Relaxed structures from a DFT study of the Σ13 (320)[001] symmetric tilt grain boundary in rutile TiO2

They can include metastable forms and reference structures, such as a clean host or a free molecule. Learned potentials proposed many of the starting structures, and made any amorphous part.

One form of the boundary (100 O and 50 Ti atoms), relaxed in r2SCAN:
150
Lattice="2.953 0 0 0 16.5722 0 -0.0094 0.5172 33.3224" pbc="T T T"
Ti 1.477 8.286 0
O 0 9.533 0.219
Ti 0 11.521 0.513
O 1.476 4.832 0.626
O 1.477 1.52 0.66
O 0 13.393 1.064
Ti 1.476 14.618 1.501
O -0.001 15.891 1.549
Ti 0.001 1.283 1.79
O 1.476 11.189 1.851
O 1.475 7.916 1.983
O 0 3.19 2.328
Ti 1.477 4.401 2.733
O -0.001 5.701 2.822
O 1.476 0.983 3.156
Ti 0.023 7.597 3.216
O 1.475 14.268 3.291
O -0.001 9.587 3.657
Ti 1.475 10.853 3.651
O -0.001 12.066 4.061
O 1.475 4.077 4.522
O 1.474 7.362 4.494
Ti -0.001 13.921 4.706
Ti 1.475 0.589 4.945
O -0.002 15.922 4.943
O -0.002 1.817 5.355
O 1.474 10.62 5.824
O 1.475 13.702 5.805
Ti -0.001 3.653 5.908
O 2.951 5.759 6.252
Ti 1.474 6.877 6.438
O 2.951 8.338 6.556
Ti 2.951 10.066 6.799
O 1.475 3.485 6.967
O 1.475 0.301 7.131
O 1.475 6.943 8.319
O 1.475 10.177 8.289
Ti -0.002 16.675 8.281
O -0.002 14.849 8.517
O -0.001 12.408 8.931
Ti 1.475 13.594 9.077
O 1.475 0.527 9.552
O 1.476 3.784 9.714
Ti 0.001 10.345 9.769
O 0 8.564 10.041
Ti 1.477 7.145 10.072
O 0 6.016 10.49
Ti 0 4.031 10.742
O 1.476 10.818 10.807
O 1.475 13.967 10.812
O -0.002 2.077 11.301
Ti 1.472 0.873 11.463
O -0.001 16.153 11.719
O 1.476 4.312 12.174
O 1.479 7.658 12.228
Ti -0.002 14.277 12.266
O -0.001 12.376 12.555
O 0 9.89 13.013
Ti 1.478 11.108 12.968
Ti 0.069 7.862 13.42
O 1.474 14.53 13.371
O 1.474 1.23 13.472
Ti 1.479 4.686 13.937
O 0.002 5.944 13.868
O 0 3.428 14.346
Ti -0.001 1.537 14.653
O 1.462 8.19 14.721
O 1.473 11.49 14.768
O -0.004 16.148 15.118
Ti 1.473 14.948 15.512
O -0.004 13.685 15.621
O 1.473 1.755 15.975
O 1.472 5.076 16.068
Ti 2.947 11.738 16.129
O -0.004 9.81 16.43
Ti 1.472 8.545 16.661
O -0.005 7.28 16.892
Ti -0.003 5.351 17.193
O 1.471 12.013 17.255
O 1.471 15.335 17.348
O 2.948 3.405 17.701
Ti 1.471 2.141 17.811
O 2.947 0.941 18.204
O 1.47 5.599 18.555
O 1.482 8.899 18.601
Ti 2.944 15.552 18.67
O 2.944 13.661 18.976
Ti 1.464 12.404 19.385
O 2.942 11.145 19.454
Ti 2.874 9.227 19.902
O 1.469 15.86 19.85
O 1.469 2.56 19.952
O 2.943 7.199 20.31
Ti 1.466 5.981 20.355
O 2.944 4.714 20.768
Ti 2.945 2.813 21.057
O 1.464 9.431 21.094
O 1.468 12.777 21.148
O 2.945 0.936 21.604
Ti 1.471 16.216 21.859
O 2.945 15.013 22.022
O 1.469 3.122 22.511
O 1.467 6.271 22.516
Ti 2.944 13.059 22.581
O 2.944 11.074 22.832
O 2.944 8.526 23.281
Ti 1.467 9.944 23.25
Ti 2.943 6.744 23.553
O 1.468 13.305 23.609
O 1.469 16.562 23.771
Ti 1.469 3.495 24.245
O 2.945 4.682 24.392
O 2.945 2.24 24.806
Ti -0.007 0.415 25.041
O 1.469 6.912 25.033
O 1.468 10.146 25.003
O 1.469 16.788 26.191
O 1.469 13.605 26.356
Ti -0.007 7.024 26.523
O -0.007 8.751 26.766
Ti 1.469 10.212 26.885
O -0.007 11.331 27.07
Ti -0.008 13.436 27.414
O 1.468 3.387 27.517
O 1.469 6.47 27.498
O -0.008 15.273 27.967
O -0.008 1.168 28.379
Ti 1.469 16.5 28.377
Ti 2.945 3.169 28.616
O 1.47 9.727 28.828
O 1.469 13.012 28.8
O -0.008 5.023 29.261
Ti 1.468 6.237 29.672
O -0.008 7.503 29.665
O 1.468 2.821 30.032
Ti 2.921 9.492 30.107
O 1.468 16.106 30.166
O -0.009 11.389 30.501
Ti 1.466 12.689 30.589
O -0.009 13.9 30.995
O 1.468 9.173 31.339
O 1.468 5.901 31.471
Ti 2.943 15.806 31.532
O -0.009 1.199 31.773
Ti 1.468 2.471 31.821
O -0.009 3.697 32.258
O 1.467 12.257 32.696
O 1.467 15.57 32.663
Ti 2.943 5.569 32.81
O -0.009 7.556 33.103

One form of the boundary (100 O and 50 Ti atoms), relaxed in r2SCAN:
150
Lattice="2.953 0 0 0 16.5722 0 0 3.2689 33.3188" pbc="T T T"
Ti 1.477 0 0
O 0 6.582 0.056
O 1.477 1.906 0.392
Ti 0 3.218 0.471
O 1.477 4.383 0.877
Ti 1.477 6.39 1.229
O 0 13.036 1.343
O 0 16.315 1.255
O 1.477 8.306 1.645
Ti 0 9.512 2.05
O 1.477 10.82 2.173
O 0 6.07 2.544
O 0 2.763 2.638
Ti 1.477 12.659 2.691
O 1.477 14.711 3.021
Ti 0 15.939 3.135
O 1.477 0.61 3.472
Ti 1.477 2.579 3.753
O 0 9.166 3.826
O 0 12.504 3.833
O 1.477 4.411 4.268
Ti 0 5.746 4.431
O 1.477 6.924 4.704
O 0 2.224 5.194
O 0 15.631 5.218
Ti 1.477 8.865 5.262
O 1.477 10.858 5.549
Ti 0 11.965 6.015
O 1.477 13.395 6.026
O 0 8.627 6.292
Ti 1.477 15.179 6.289
O 0 5.356 6.435
Ti 0 1.869 6.936
O 1.477 17.239 7.076
O 1.477 3.113 7.481
Ti 1.477 4.96 7.669
O 0 11.753 7.746
O 0 15.02 7.744
O 0 5.162 8.865
O 0 8.365 9.129
Ti 1.477 14.903 9.25
O 1.477 13.176 9.482
Ti 0 11.711 9.64
O 1.477 10.608 9.829
O 0 1.934 10.191
Ti 1.477 8.505 10.2
O 0 15.452 10.213
O 1.477 6.638 10.671
O 1.477 4.165 11.039
Ti 0 5.403 10.996
Ti 1.477 2.159 11.291
O 0 8.912 11.581
O 0 12.205 11.55
O 1.477 16.894 11.966
O 1.477 14.418 12.38
Ti 0 15.682 12.4
O 0 2.523 12.7
O 0 5.802 12.838
Ti 1.477 12.415 12.824
O 1.477 10.553 13.237
Ti 0 9.24 13.407
O 1.477 8.008 13.732
O 0 12.761 14.048
Ti 1.477 6.081 14.147
O 0 16.022 14.189
O 1.477 4.136 14.444
Ti 0 2.855 14.493
O 1.477 1.642 14.93
O 0 6.312 15.341
O 0 9.667 15.422
Ti 1.477 16.35 15.54
O 1.477 14.379 15.797
Ti 0 13.115 15.985
O 1.477 11.897 16.256
O 0 3.258 16.647
Ti 1.477 9.921 16.659
O 0 16.583 16.672
O 1.477 7.944 17.063
Ti 0 6.726 17.334
O 1.477 5.462 17.521
Ti 1.477 3.492 17.778
O 0 10.175 17.897
O 0 13.529 17.978
O 1.477 18.2 18.389
Ti 0 16.987 18.826
O 1.477 15.705 18.875
O 0 3.819 19.13
Ti 1.477 13.76 19.171
O 0 7.08 19.271
O 1.477 11.833 19.587
Ti 0 10.601 19.911
O 1.477 9.288 20.082
Ti 1.477 7.426 20.495
O 0 14.039 20.481
O 0 17.318 20.619
Ti 0 4.159 20.918
O 1.477 5.423 20.938
O 1.477 2.947 21.352
O 0 10.929 21.738
O 0 7.636 21.769
Ti 1.477 17.683 22.027
Ti 0 14.439 22.323
O 1.477 15.676 22.28
O 1.477 13.203 22.647
O 0 4.389 23.106
Ti 1.477 11.336 23.119
O 0 17.907 23.128
O 1.477 9.233 23.49
Ti 0 8.13 23.679
O 1.477 6.666 23.836
Ti 1.477 4.939 24.069
O 0 11.476 24.19
O 0 14.679 24.454
O 0 4.822 25.575
O 0 8.088 25.572
Ti 1.477 14.881 25.65
O 1.477 16.728 25.838
O 1.477 2.602 26.243
Ti 0 17.972 26.383
O 0 14.485 26.884
Ti 1.477 4.662 27.03
O 0 11.214 27.027
O 1.477 6.446 27.293
Ti 0 7.877 27.303
O 1.477 8.983 27.77
O 0 4.21 28.101
Ti 1.477 10.976 28.057
O 0 17.617 28.124
O 1.477 12.917 28.614
Ti 0 14.095 28.888
O 1.477 15.43 29.051
O 0 7.337 29.486
O 0 10.675 29.493
Ti 1.477 17.263 29.565
O 1.477 19.231 29.847
Ti 0 3.902 30.183
O 1.477 5.13 30.298
Ti 1.477 7.182 30.628
O 0 17.078 30.681
O 0 13.771 30.774
O 1.477 9.021 31.146
Ti 0 10.329 31.268
O 1.477 11.536 31.674
O 0 6.805 31.976
O 0 3.527 32.064
Ti 1.477 13.451 32.09
O 1.477 15.458 32.442
Ti 0 16.623 32.848
O 1.477 17.935 32.927
O 0 13.259 33.263

One form of the boundary (96 O and 48 Ti atoms), relaxed in r2SCAN:
144
Lattice="2.953 0 0 0 16.5722 0 -0.0019 -2.9839 31.9679" pbc="T T T"
Ti 0 8.286 0
O 1.477 9.509 0.226
O 2.952 4.895 0.621
O 2.945 1.6 0.712
Ti 1.477 11.517 0.712
O 1.482 13.363 1
Ti 0.008 14.674 1.33
O 1.484 15.913 1.464
Ti 1.556 1.251 1.935
O 0.001 11.156 1.877
O 0 7.924 2.011
O 1.479 3.301 2.387
Ti 0.004 4.498 2.446
O 1.478 5.786 2.83
O 0.003 14.284 3.125
O 2.947 1.048 3.177
Ti 1.477 7.669 3.166
O 1.477 9.534 3.654
Ti 2.952 10.85 3.889
O 1.477 12.036 4.018
Ti 1.477 14.012 4.549
O 0 4.246 4.567
O 0 7.367 4.581
O 1.475 15.99 4.85
Ti 2.952 0.547 5.224
O 1.475 1.978 5.311
Ti 1.477 3.742 5.607
O 0.001 13.749 5.582
O 0 10.524 5.799
Ti 0 7.016 6.343
O 1.477 5.839 6.479
O 1.477 8.288 6.857
O 2.951 0.352 7.005
O -0.001 3.59 7.064
Ti 1.476 10.119 7.076
O 0 10.321 8.22
O 2.952 13.487 8.453
Ti 1.475 3.476 8.567
Ti 2.952 0.277 8.848
O 1.475 1.747 8.78
O 1.475 -0.824 9.093
O 2.952 4.032 9.527
O 2.952 7.111 9.503
Ti 1.476 13.66 9.522
O 1.476 11.794 10.024
O 1.476 9.329 10.389
Ti -0.001 10.574 10.402
Ti 1.474 7.321 10.617
O 2.952 0.772 10.838
O 2.952 14.071 10.9
O 1.475 5.482 11.273
O 1.475 3.003 11.681
Ti 2.952 4.265 11.71
O -0.001 7.679 12.025
Ti 1.474 0.982 12.071
O -0.001 10.963 12.205
O 1.475 -0.869 12.552
Ti 0 14.397 12.73
O 1.476 13.162 13.062
O -0.001 1.34 13.333
O -0.001 4.614 13.496
Ti 1.475 11.252 13.54
Ti -0.001 8.012 13.824
O 1.476 9.297 13.782
O 1.476 6.802 14.257
O -0.001 11.477 14.704
O -0.001 14.815 14.748
Ti 1.475 4.926 14.855
O 1.476 2.96 15.087
Ti -0.001 1.684 15.224
O 1.476 0.479 15.549
Ti 1.476 -1.492 15.984
O -0.001 5.162 15.986
O -0.001 8.426 15.982
O 1.476 13.11 16.419
Ti -0.001 11.905 16.744
O 1.476 10.628 16.881
Ti 1.476 8.662 17.113
O -0.001 -1.227 17.22
O -0.001 2.111 17.264
O 1.476 6.786 17.711
Ti -0.001 5.576 18.144
O 1.476 4.291 18.186
Ti 1.476 2.336 18.428
O -0.001 8.974 18.472
O -0.001 12.248 18.635
O 1.476 0.427 18.906
Ti 2.951 -0.808 19.238
O 1.476 14.458 19.416
O -0.001 2.626 19.763
O -0.001 5.91 19.943
Ti 1.477 12.606 19.897
Ti 0 9.323 20.258
O 1.476 10.586 20.287
O 1.476 8.106 20.695
O -0.001 -0.483 21.068
O -0.001 12.816 21.13
Ti 1.477 6.267 21.351
Ti -0.001 3.015 21.565
O 1.475 4.259 21.579
O 1.475 1.794 21.944
Ti 1.475 -0.072 22.446
O -0.001 9.557 22.441
O -0.001 6.478 22.465
O 1.476 14.412 22.875
Ti -0.001 13.311 23.119
O 1.476 11.842 23.188
Ti 1.476 10.112 23.4
O -0.001 0.102 23.515
O -0.002 3.268 23.748
Ti 1.475 3.469 24.891
O -0.001 9.999 24.904
O 0 13.236 24.963
O 1.475 5.301 25.111
O 1.475 7.749 25.489
Ti 2.951 6.572 25.624
O 2.951 3.064 26.169
O 2.95 -0.161 26.386
Ti 1.474 9.846 26.361
O 1.477 11.611 26.657
Ti 0 13.041 26.744
O 1.476 -2.401 27.118
Ti 1.474 -0.424 27.419
O 2.951 6.221 27.386
O 2.951 9.342 27.401
O 1.474 1.552 27.95
Ti -0.001 2.738 28.079
O 1.474 4.054 28.314
O 2.948 -0.696 28.843
Ti 1.474 5.919 28.802
O 0.004 12.541 28.791
O 1.474 7.802 29.138
Ti 2.947 9.09 29.522
O 1.473 10.287 29.581
O 2.951 5.664 29.957
Ti 1.395 12.338 30.033
O 2.95 2.432 30.091
O 1.467 -2.325 30.504
Ti 2.943 -1.085 30.638
O 1.469 0.225 30.968
Ti 1.474 2.071 31.256
O -0.001 8.694 31.346
O 0.006 11.988 31.256
O 1.474 4.079 31.742

One form of the boundary (100 O and 50 Ti atoms), relaxed in r2SCAN:
150
Lattice="2.953 0 0 0 16.5722 0 0 3.9506 33.3199" pbc="T T T"
Ti 1.477 8.286 0
O 0 14.867 0.066
O 1.477 10.247 0.503
Ti 0 11.473 0.665
O 1.477 12.731 0.996
O 0 4.688 1.19
O 0 8.006 1.23
Ti 1.477 14.669 1.193
O 1.477 16.577 1.609
Ti 0 1.226 2.041
O 1.477 2.479 2.16
Ti 1.477 4.461 2.508
O 0 14.421 2.608
O 0 11.143 2.74
O 1.477 6.389 2.883
Ti 0 7.594 3.259
O 1.477 8.913 3.454
O 0 4.224 3.676
O 0 0.718 3.815
Ti 1.477 10.764 3.886
Ti 0 14.023 4.358
O 1.477 12.783 4.451
O 1.477 15.191 4.946
O 0 7.209 5.072
O 1.477 2.539 5.221
O 0 10.532 5.222
Ti 1.477 17.138 5.202
Ti 0 3.681 5.675
O 1.477 4.932 5.902
Ti 1.477 6.742 6.448
O 0 17.205 6.356
O 1.477 8.846 6.803
Ti 0 9.88 7.004
O 0 3.134 7.474
O 0 6.582 7.523
O 0 14.896 7.808
O 0 11.427 7.876
Ti 0 1.649 8.423
O 1.477 17.17 8.587
Ti 1.477 15.059 8.872
O 0 8.959 9.042
O 1.477 13.26 9.42
Ti 0 11.996 9.642
O 1.477 10.883 10.146
O 0 2.309 10.184
Ti 1.477 8.91 10.234
O 0 15.523 10.266
O 1.477 6.941 10.451
O 1.477 4.536 10.949
Ti 0 5.788 11.024
Ti 1.477 2.552 11.536
O 0 9.061 11.586
O 0 12.584 11.648
O 1.477 17.239 11.91
Ti 0 15.924 12.04
O 1.477 14.744 12.48
O 0 2.896 12.677
O 0 6.163 12.786
Ti 1.477 12.786 12.802
O 1.477 10.831 13.197
Ti 0 9.59 13.428
O 1.477 8.331 13.77
O 0 13.036 14.121
Ti 1.477 6.442 14.177
O 0 16.388 14.165
O 1.477 4.49 14.445
Ti 0 3.257 14.815
O 1.477 2.006 14.93
O 0 6.627 15.314
Ti 1.477 16.614 15.315
O 0 10.031 15.411
O 1.477 14.704 15.793
Ti 0 13.43 15.947
O 1.477 12.231 16.321
O 0 3.608 16.657
Ti 1.477 10.261 16.66
O 0 16.914 16.663
O 1.477 8.292 16.998
Ti 0 7.093 17.373
O 1.477 5.818 17.527
O 0 10.492 17.909
Ti 1.477 3.909 18.005
O 0 13.896 18.006
O 1.477 18.517 18.39
Ti 0 17.266 18.505
O 1.477 16.033 18.875
Ti 1.477 14.08 19.143
O 0 4.135 19.155
O 0 7.487 19.199
O 1.477 12.192 19.55
Ti 0 10.933 19.892
O 1.477 9.691 20.123
Ti 1.477 7.737 20.518
O 0 14.36 20.534
O 0 17.626 20.643
O 1.477 5.779 20.84
Ti 0 4.599 21.28
O 1.477 3.284 21.41
O 0 7.939 21.672
O 0 11.462 21.734
Ti 1.477 17.97 21.783
Ti 0 14.735 22.296
O 1.477 15.987 22.37
O 1.477 13.582 22.868
O 0 5 23.053
Ti 1.477 11.613 23.086
O 0 18.214 23.135
O 1.477 9.64 23.173
Ti 0 8.527 23.678
O 1.477 7.263 23.9
O 0 11.564 24.278
Ti 1.477 5.464 24.448
O 1.477 3.353 24.732
Ti 0 18.874 24.897
O 0 9.096 25.444
O 0 5.627 25.512
O 0 13.941 25.797
O 0 17.389 25.846
Ti 0 10.642 26.315
O 1.477 11.676 26.517
Ti 1.477 13.781 26.872
O 0 3.318 26.964
O 1.477 15.591 27.418
Ti 0 16.842 27.645
Ti 1.477 3.385 28.118
O 0 9.991 28.097
O 1.477 17.984 28.099
O 0 13.314 28.248
O 1.477 5.331 28.374
O 1.477 7.74 28.869
Ti 0 6.5 28.962
Ti 1.477 9.759 29.434
O 0 19.805 29.505
O 0 16.299 29.644
O 1.477 11.609 29.866
Ti 0 12.929 30.061
O 1.477 14.134 30.436
O 0 9.379 30.579
O 0 6.102 30.712
Ti 1.477 16.062 30.812
O 1.477 18.044 31.16
Ti 0 19.297 31.279
O 1.477 3.945 31.711
Ti 1.477 5.854 32.127
O 0 12.516 32.09
O 0 15.834 32.129
O 1.477 7.792 32.324
Ti 0 9.05 32.654
O 1.477 10.276 32.817
O 0 5.656 33.254

One form of the boundary (96 O and 48 Ti atoms), relaxed in r2SCAN:
144
Lattice="2.953 0 0 0 16.5722 0 0 -0.6198 31.9429" pbc="T T T"
Ti 0 8.286 0
O 1.477 14.928 0.019
O 0 10.231 0.328
Ti 1.477 11.415 0.782
O 0 12.728 0.873
O 1.477 8.042 1.267
Ti 0 14.595 1.345
O 1.477 4.674 1.392
O 0 0.028 1.704
Ti 1.477 1.273 1.795
O 0 2.496 2.212
Ti 0 4.451 2.509
O 1.477 11.023 2.527
O 1.477 14.434 2.506
O 0 6.353 3.016
Ti 1.477 7.639 3.218
O 0 8.837 3.472
O 1.477 4.141 3.903
O 1.477 0.867 3.958
Ti 0 10.792 3.985
O 0 12.775 4.082
Ti 1.477 13.916 4.55
O 0 15.227 4.781
O 1.477 10.613 5.03
Ti 0 0.6 5.05
O 1.477 7.322 5.244
O 0 2.422 5.739
Ti 1.477 3.829 5.683
O 0 4.899 6.171
O 1.477 13.307 6.285
O 1.477 0.126 6.531
Ti 0 7.244 6.505
O 0 8.97 7.161
O 1.477 6.708 7.691
Ti 0 16.254 7.919
Ti 1.477 13.016 8.02
O 0 14.506 8.101
O 0 11.829 8.186
Ti 0 9.752 8.809
O 1.477 0.108 8.993
O 1.477 3.218 8.972
O 0 7.976 9.548
Ti 1.477 6.673 9.622
O 0 5.444 9.757
O 1.477 10.176 9.788
Ti 0 3.457 10.046
O 1.477 13.436 10.127
O 0 1.58 10.707
Ti 1.477 0.37 11.065
O 0 15.649 11.105
Ti 0 13.667 11.315
O 1.477 3.796 11.475
O 1.477 7 11.588
O 0 11.725 11.745
O 0 9.263 12.245
Ti 1.477 10.526 12.207
O 1.477 13.91 12.646
Ti 0 7.304 12.79
O 1.477 0.718 12.89
O 0 5.389 13.233
Ti 1.477 4.115 13.26
O 0 2.89 13.698
O 1.477 7.631 14.028
O 1.477 10.88 13.999
Ti 0 1.011 14.203
O 0 15.577 14.388
Ti 1.477 14.321 14.502
O 0 13.087 14.861
O 1.477 1.207 15.38
O 1.477 4.521 15.442
Ti 0 11.183 15.383
O 0 9.23 15.73
Ti 1.477 7.976 15.971
O 0 6.723 16.213
O 1.477 11.431 16.501
Ti 0 4.769 16.56
O 1.477 14.745 16.563
O 0 2.865 17.082
Ti 1.477 1.632 17.441
O 0 0.376 17.555
Ti 0 14.942 17.74
O 1.477 5.072 17.944
O 1.477 8.321 17.915
O 0 13.062 18.245
O 0 10.564 18.71
Ti 1.477 11.837 18.683
O 1.477 15.235 19.053
Ti 0 8.648 19.152
O 1.477 2.042 19.297
Ti 1.477 5.426 19.736
O 0 6.69 19.698
O 0 4.228 20.198
O 1.477 8.953 20.354
O 1.477 12.156 20.468
Ti 0 2.285 20.628
O 0 0.303 20.838
Ti 1.477 15.583 20.878
O 0 14.373 21.236
O 1.477 2.516 21.816
Ti 0 12.495 21.897
O 1.477 5.777 22.155
O 0 10.509 22.186
Ti 1.477 9.279 22.321
O 0 7.976 22.395
O 1.477 12.734 22.97
O 1.477 15.844 22.95
Ti 0 6.2 23.134
O 0 1.447 23.842
O 0 4.123 23.757
Ti 1.477 2.936 23.923
Ti 0 -0.302 24.023
O 1.477 9.245 24.252
O 0 6.983 24.781
Ti 0 8.708 25.438
O 1.477 15.826 25.412
O 1.477 2.645 25.658
O 0 11.053 25.772
O 0 13.53 26.204
Ti 1.477 12.124 26.26
O 1.477 8.63 26.699
O 1.477 5.339 26.913
Ti 0 15.352 26.892
O 0 0.726 27.162
Ti 1.477 2.037 27.393
O 0 3.177 27.861
Ti 0 5.16 27.958
O 1.477 11.811 28.04
O 1.477 15.086 27.985
O 0 7.116 28.471
Ti 1.477 8.313 28.725
O 0 9.6 28.927
O 1.477 1.519 29.437
O 1.477 4.93 29.416
Ti 0 11.501 29.434
O 0 13.456 29.731
Ti 1.477 14.68 30.148
O 0 15.925 30.239
Ti 0 1.357 30.597
O 1.477 11.278 30.551
O 1.477 7.91 30.676
O 0 3.224 31.07
Ti 1.477 4.538 31.161
O 0 5.721 31.615
O 1.477 1.024 31.924
